Relaxed surfaces of Ba7I2F12 (I4/mmm)

Miller indices refer to the conventional cell with roughly a = 4.4 Å, c = 49.0 Å. A slab's termination, or an adsorbate's site, needn't be the most stable one. Unless it was free, the lattice is the bulk crystal's, which may come from another functional.

A (001) slab (7 Ba, 12 F and 2 I atoms), relaxed in r2SCAN:
21
Lattice="4.4239 0 0 0 4.4239 0 0 0 37.3976" pbc="T T F"
I 0 0 7.884
Ba 2.212 2.212 9.555
F 2.212 0 11.046
F 0 2.212 11.046
Ba 0 0 12.561
F 2.212 0 14.096
F 0 2.212 14.096
Ba 2.212 2.212 15.631
F 2.212 0 17.165
F 0 2.212 17.165
Ba 0 0 18.699
F 2.212 0 20.233
F 0 2.212 20.233
Ba 2.212 2.212 21.767
F 2.212 0 23.302
F 0 2.212 23.302
Ba 0 0 24.837
F 2.212 0 26.352
F 0 2.212 26.352
Ba 2.212 2.212 27.843
I 0 0 29.514
